Nb6C (P-31m)

Nb6C was modelled from Hf6C (P-31m; itself a constructed crystal) by replacing Hf by Sc, then replacing Sc by Zr, then replacing Zr by Nb.

Method
Structure relaxed by PBEsol in our DFT code. Relaxed separately: the hybrid HSE06 (our DFT code), the machine-learned potential MACE-MPA-0 and r2SCAN (VASP).

Computing times, on virtual CPUs of a shared AMD EPYC server
Method | k-points | One run
PBEsol (our DFT code) | 7×7×7 | 17 s on 1 CPU
r2SCAN (VASP) | 7×7×7 | not given
MS-PBEl (VASP) | 7×7×7 | not given
HSE06 (our DFT code) | 6×6×6 | 31 s on 4 CPUs
HSEsol (our DFT code) | 6×6×6 | 31 s on 4 CPUs
MACE-MPA-0 | n/a | under 1 s on 1 CPU
PBEsol+DMFT (w2dynamics) | 8×10×10 | not given
One run is the wall time to compute the 7-atom cell from scratch, at fixed geometry with those k-points, plus any analysis of its bands, orbitals and charges, which differs between methods. DMFT's k-points and times are for primitive cells, which can have fewer atoms, and one run covers its bands and all the iterations of its loop.

A machine-learned potential finds that this structure, once disturbed, distorts and gains at least 142 meV per atom. PBEsol: This metal's shear constants change too much with the k-mesh or smearing to give. The formation energy's elemental references include diamond-cubic C. HSE06 tends to make a metal's bands too wide and its moments too large, so a GGA is often nearer to measurement. The density of states is a broadened average over interpolated bands, and can be 20% or more from the value at the Fermi level itself.

Properties
Property | PBEsol | HSE06 | MACE-MPA-0 | r2SCAN
Formation energy (eV/atom) | −0.003 | n/a | −0.014 | −0.035
Volume per atom (Å³) | 16.42 | 16.68 | 17.02 | 16.85
Density of states at E_F (states/eV per atom) | 0.98 | 0.68 | n/a | 0.92

It has no band gap in PBEsol, and the states at the Fermi level are mainly Nb d. It has none in HSE06 or HSEsol either. Dynamical mean-field theory (PBEsol+DMFT in w2dynamics; U = 3 eV and J = 0.48 eV on Nb d) describes the paramagnet at 600 K. Such results depend on U and J. The paramagnet is a Fermi liquid. It has a mass enhancement of 1.1 and no large unscreened d moment.

Stability
At 0 K, MACE-MPA-0 finds it unstable, with imaginary vibration at the zone centre (down to 31i cm⁻¹).

Structure
The crystal is trigonal (P-31m). Its primitive cell in POSCAR format:
Nb6C
1.0
5.1223 0 0
-2.5612 4.4361 0
0 0 5.0582
C Nb
1 6
Direct
0 0 0
0.336 0 0.2538
0.664 0 0.7462
0 0.336 0.2538
0 0.664 0.7462
0.664 0.664 0.2538
0.336 0.336 0.7462